Relaxed crystal structures

IrMoO6 (P21/c), relaxed in r2SCAN:
{"group": "P2_1/c", "cell": {"a": 5.203, "b": 5.255, "c": 9.076, "beta": 124.97}, "sites": [["Ir", "2a", 0, 0, 0], ["Mo", "2d", 0.5, 0, 0.5], ["O", "4e", 0.1799, 0.2101, 0.472], ["O", "4e", 0.2625, 0.709, 0.4718], ["O", "4e", 0.3053, 0.0081, 0.2494]]}

MoReO6 (Fm-3m), relaxed in r2SCAN:
{"group": "Fm-3m", "cell": {"a": 7.533}, "sites": [["Re", "4a", 0, 0, 0], ["Mo", "4b", 0.5, 0.5, 0.5], ["O", "24e", 0.2475, 0, 0]]}

WReO6 (Fm-3m), relaxed in r2SCAN:
{"group": "Fm-3m", "cell": {"a": 7.541}, "sites": [["Re", "4a", 0, 0, 0], ["W", "4b", 0.5, 0.5, 0.5], ["O", "24e", 0.2477, 0, 0]]}

MoTcO6 (Fm-3m), relaxed in r2SCAN:
{"group": "Fm-3m", "cell": {"a": 7.521}, "sites": [["Tc", "4a", 0, 0, 0], ["Mo", "4b", 0.5, 0.5, 0.5], ["O", "24e", 0.2478, 0, 0]]}

CrReO6 (Fm-3m), relaxed in r2SCAN:
{"group": "Fm-3m", "cell": {"a": 7.32}, "sites": [["Re", "4a", 0, 0, 0], ["Cr", "4b", 0.5, 0.5, 0.5], ["O", "24e", 0.2531, 0, 0]]}

MoReO6 (P4/mmm), relaxed in r2SCAN:
{"group": "P4/mmm", "cell": {"a": 3.765, "c": 15.108}, "sites": [["Mo", "2g", 0, 0, 0.1242], ["Re", "2g", 0, 0, 0.3752], ["O", "1a", 0, 0, 0], ["O", "1b", 0, 0, 0.5], ["O", "2g", 0, 0, 0.2549], ["O", "4i", 0, 0.5, 0.1272], ["O", "4i", 0, 0.5, 0.3771]]}

OsTaO6 (Fm-3m), relaxed in r2SCAN:
{"group": "Fm-3m", "cell": {"a": 7.614}, "sites": [["Os", "4a", 0, 0, 0], ["Ta", "4b", 0.5, 0.5, 0.5], ["O", "24e", 0.2426, 0, 0]]}

ReTcO6 (Fm-3m), relaxed in r2SCAN:
{"group": "Fm-3m", "cell": {"a": 7.481}, "sites": [["Re", "4a", 0, 0, 0], ["Tc", "4b", 0.5, 0.5, 0.5], ["O", "24e", 0.2491, 0, 0]]}

WReO6 (C2), relaxed in r2SCAN:
{"group": "C2", "cell": {"a": 9.944, "b": 10.396, "c": 7.151, "beta": 133.74}, "sites": [["W", "4c", 0.247, 0, 0.2116], ["Re", "4c", 0.0326, 0.2489, 0.2839], ["O", "2a", 0, 0.2901, 0], ["O", "2a", 0, 0.9381, 0], ["O", "2b", 0, 0.1908, 0.5], ["O", "2b", 0, 0.5459, 0.5], ["O", "4c", 0.1752, 0.3674, 0.862], ["O", "4c", 0.1859, 0.1131, 0.3671], ["O", "4c", 0.1859, 0.1166, 0.984], ["O", "4c", 0.1961, 0.367, 0.5012]]}

WReO6 (P6/mmm), relaxed in r2SCAN:
{"group": "P6/mmm", "cell": {"a": 7.341, "c": 7.545}, "sites": [["W", "3f", 0.5, 0, 0], ["Re", "3g", 0.5, 0, 0.5], ["O", "6i", 0.5, 0, 0.2532], ["O", "6l", 0.2134, 0.4268, 0], ["O", "6m", 0.2147, 0.4294, 0.5]]}

WReO6 (P4/mmm), relaxed in r2SCAN:
{"group": "P4/mmm", "cell": {"a": 5.334, "c": 3.77}, "sites": [["W", "1a", 0, 0, 0], ["Re", "1c", 0.5, 0.5, 0], ["O", "1b", 0, 0, 0.5], ["O", "1d", 0.5, 0.5, 0.5], ["O", "4j", 0.2527, 0.2527, 0]]}
